Relaxed structures: LaAgF4

Films of LaAgF4 with (101) faces were cut to different thicknesses. Each has the bulk's composition, and bare surfaces. Indices refer to the conventional cell of the ordered crystal (P4/mmm). On the cubic axes of the simpler crystal in which Ag and La aren't told apart, (101) is of the type {111}. The in-plane lattice was held at the bulk's, and all atoms relaxed.

LaAgF4 (P4/mmm), relaxed in r2SCAN+D3(BJ):
{"group": "P4/mmm", "cell": {"a": 4.057, "c": 5.742}, "sites": [["Ag", "1a", 0, 0, 0], ["F", "4i", 0, 0.5, 0.2683], ["La", "1d", 0.5, 0.5, 0.5]]}

The (101) surface of LaAgF4 (P4/mmm), 6.6 Å film, relaxed in HSE06:
12
Lattice="7.1705 0 0 0 4.0755 0 0 0 18.093" pbc="T T F"
F 0.494 0 6.493
F 3.443 2.038 6.622
Ag 4.705 0 7.217
La 1.324 2.038 7.507
F 6.173 2.038 8.193
F 2.287 0 8.4
F 4.947 0 9.693
F 1.062 2.038 9.9
La 5.911 2.038 10.586
Ag 2.53 0 10.876
F 3.792 2.038 11.471
F 6.741 0 11.6

The (101) surface of LaAgF4 (P4/mmm), 6.6 Å film, relaxed in PBEsol:
12
Lattice="7.0307 0 0 0 4.0409 0 0 0 18.093" pbc="T T F"
F 0.442 0 6.517
F 3.428 2.02 6.65
Ag 4.63 0 7.27
La 1.299 2.02 7.503
F 6.026 2.02 8.207
F 2.257 0 8.39
F 4.836 0 9.703
F 1.068 2.02 9.886
La 5.795 2.02 10.59
Ag 2.464 0 10.823
F 3.666 2.02 11.443
F 6.652 0 11.576

The (101) surface of LaAgF4 (P4/mmm), 6.6 Å film, relaxed in r2SCAN:
12
Lattice="7.0653 0 0 0 4.0685 0 0 0 18.093" pbc="T T F"
F 0.389 0 6.531
F 3.443 2.034 6.629
Ag 4.691 0 7.261
La 1.311 2.034 7.49
F 6.047 2.034 8.211
F 2.288 0 8.359
F 4.841 0 9.734
F 1.082 2.034 9.882
La 5.818 2.034 10.603
Ag 2.438 0 10.832
F 3.686 2.034 11.464
F 6.74 0 11.562

The (101) surface of LaAgF4 (P4/mmm), 6.6 Å film, relaxed in r2SCAN+D3(BJ):
12
Lattice="7.0306 0 0 0 4.0571 0 0 0 18.093" pbc="T T F"
F 0.371 0 6.531
F 3.431 2.029 6.618
Ag 4.679 0 7.26
La 1.305 2.029 7.486
F 6.011 2.029 8.216
F 2.282 0 8.353
F 4.812 0 9.74
F 1.083 2.029 9.877
La 5.789 2.029 10.607
Ag 2.415 0 10.833
F 3.663 2.029 11.475
F 6.723 0 11.562

The (101) surface of LaAgF4 (P4/mmm), 9.9 Å film, relaxed in HSE06:
18
Lattice="7.1705 0 0 0 4.0755 0 0 0 21.3997" pbc="T T F"
F 0.387 0 6.421
F 3.384 2.038 6.608
Ag 4.662 0 7.323
La 1.239 2.038 7.404
F 6.113 2.038 8.223
F 2.246 0 8.276
F 1.079 2.038 9.784
F 4.965 0 9.906
Ag 2.433 0 10.7
La 6.018 2.038 10.7
F 7.071 0 11.494
F 3.788 2.038 11.616
F 2.62 0 13.123
F 5.924 2.038 13.176
La 3.627 2.038 13.996
Ag 0.204 0 14.077
F 1.482 2.038 14.792
F 4.479 0 14.979

The (101) surface of LaAgF4 (P4/mmm), 9.9 Å film, relaxed in PBEsol:
18
Lattice="7.0307 0 0 0 4.0409 0 0 0 21.3997" pbc="T T F"
F 0.388 0 6.462
F 3.4 2.02 6.674
Ag 4.614 0 7.392
La 1.245 2.02 7.431
F 5.99 2.02 8.24
F 2.237 0 8.316
F 1.088 2.02 9.797
F 4.854 0 9.907
Ag 2.386 0 10.7
La 5.901 2.02 10.7
F 6.948 0 11.493
F 3.683 2.02 11.603
F 2.535 0 13.084
F 5.812 2.02 13.16
Ag 0.157 0 14.008
La 3.526 2.02 13.969
F 1.372 2.02 14.725
F 4.383 0 14.937

The (101) surface of LaAgF4 (P4/mmm), 9.9 Å film, relaxed in r2SCAN:
18
Lattice="7.0653 0 0 0 4.0685 0 0 0 21.3997" pbc="T T F"
F 0.34 0 6.472
F 3.419 2.034 6.636
Ag 4.67 0 7.362
La 1.262 2.034 7.412
F 6.021 2.034 8.235
F 2.269 0 8.279
F 1.107 2.034 9.794
F 4.866 0 9.911
Ag 2.397 0 10.7
La 5.93 2.034 10.7
F 6.994 0 11.489
F 3.688 2.034 11.606
F 2.526 0 13.121
F 5.839 2.034 13.165
Ag 0.125 0 14.038
La 3.533 2.034 13.987
F 1.376 2.034 14.764
F 4.454 0 14.928

The (101) surface of LaAgF4 (P4/mmm), 9.9 Å film, relaxed in r2SCAN+D3(BJ):
18
Lattice="7.0306 0 0 0 4.0571 0 0 0 21.3997" pbc="T T F"
F 0.326 0 6.478
F 3.41 2.029 6.627
Ag 4.661 0 7.362
La 1.26 2.029 7.414
F 5.989 2.029 8.241
F 2.266 0 8.277
F 1.11 2.029 9.794
F 4.837 0 9.911
Ag 2.386 0 10.7
La 5.901 2.029 10.7
F 6.965 0 11.488
F 3.662 2.029 11.606
F 2.505 0 13.123
F 5.813 2.029 13.159
Ag 0.11 0 14.037
La 3.512 2.029 13.986
F 1.361 2.029 14.772
F 4.445 0 14.922

The (101) surface of LaAgF4 (P4/mmm), 13.2 Å film, relaxed in HSE06:
24
Lattice="7.1705 0 0 0 4.0755 0 0 0 24.7065" pbc="T T F"
F 0.391 0 6.423
F 3.375 2.038 6.588
Ag 4.64 0 7.272
La 1.237 2.038 7.411
F 6.089 2.038 8.181
F 2.238 0 8.292
F 1.039 2.038 9.781
F 4.896 0 9.868
La 5.951 2.038 10.637
Ag 2.39 0 10.764
F 7.036 0 11.418
F 3.737 2.038 11.621
F 5.931 2.038 13.085
F 2.632 0 13.288
Ag 0.108 0 13.943
La 3.717 2.038 14.069
F 4.772 0 14.839
F 1.459 2.038 14.925
F 0.259 0 16.415
F 3.579 2.038 16.526
La 1.26 2.038 17.296
Ag 5.028 0 17.435
F 6.294 2.038 18.119
F 2.106 0 18.284

The (101) surface of LaAgF4 (P4/mmm), 13.2 Å film, relaxed in PBEsol:
24
Lattice="7.0307 0 0 0 4.0409 0 0 0 24.7065" pbc="T T F"
F 0.41 0 6.483
F 3.409 2.02 6.672
Ag 4.609 0 7.367
La 1.262 2.02 7.456
F 5.986 2.02 8.217
F 2.246 0 8.351
F 1.068 2.02 9.816
F 4.808 0 9.894
La 5.857 2.02 10.66
Ag 2.361 0 10.782
F 6.937 0 11.446
F 3.648 2.02 11.619
F 5.832 2.02 13.088
F 2.543 0 13.26
Ag 0.088 0 13.924
La 3.623 2.02 14.046
F 4.672 0 14.812
F 1.381 2.02 14.891
F 0.203 0 16.355
F 3.494 2.02 16.489
Ag 4.87 0 17.339
La 1.186 2.02 17.25
F 6.071 2.02 18.035
F 2.039 0 18.223

The (101) surface of LaAgF4 (P4/mmm), 13.2 Å film, relaxed in r2SCAN:
24
Lattice="7.0653 0 0 0 4.0685 0 0 0 24.7065" pbc="T T F"
F 0.367 0 6.479
F 3.432 2.034 6.623
Ag 4.674 0 7.325
La 1.283 2.034 7.426
F 6.021 2.034 8.201
F 2.283 0 8.302
F 1.092 2.034 9.801
F 4.827 0 9.884
La 5.891 2.034 10.651
Ag 2.377 0 10.764
F 6.981 0 11.434
F 3.663 2.034 11.612
F 5.863 2.034 13.094
F 2.545 0 13.273
Ag 0.084 0 13.943
La 3.636 2.034 14.055
F 4.7 0 14.823
F 1.369 2.034 14.905
F 0.178 0 16.404
F 3.505 2.034 16.506
La 1.178 2.034 17.28
Ag 4.853 0 17.382
F 6.095 2.034 18.083
F 2.094 0 18.227

The (101) surface of LaAgF4 (P4/mmm), 13.2 Å film, relaxed in r2SCAN+D3(BJ):
24
Lattice="7.0306 0 0 0 4.0571 0 0 0 24.7065" pbc="T T F"
F 0.352 0 6.492
F 3.425 2.029 6.62
Ag 4.667 0 7.331
La 1.282 2.029 7.433
F 5.992 2.029 8.212
F 2.281 0 8.305
F 1.097 2.029 9.806
F 4.799 0 9.889
La 5.864 2.029 10.655
Ag 2.367 0 10.769
F 6.954 0 11.436
F 3.641 2.029 11.614
F 5.839 2.029 13.093
F 2.526 0 13.271
Ag 0.081 0 13.938
La 3.616 2.029 14.051
F 4.681 0 14.818
F 1.352 2.029 14.9
F 0.168 0 16.401
F 3.488 2.029 16.495
La 1.167 2.029 17.274
Ag 4.813 0 17.375
F 6.055 2.029 18.086
F 2.097 0 18.215
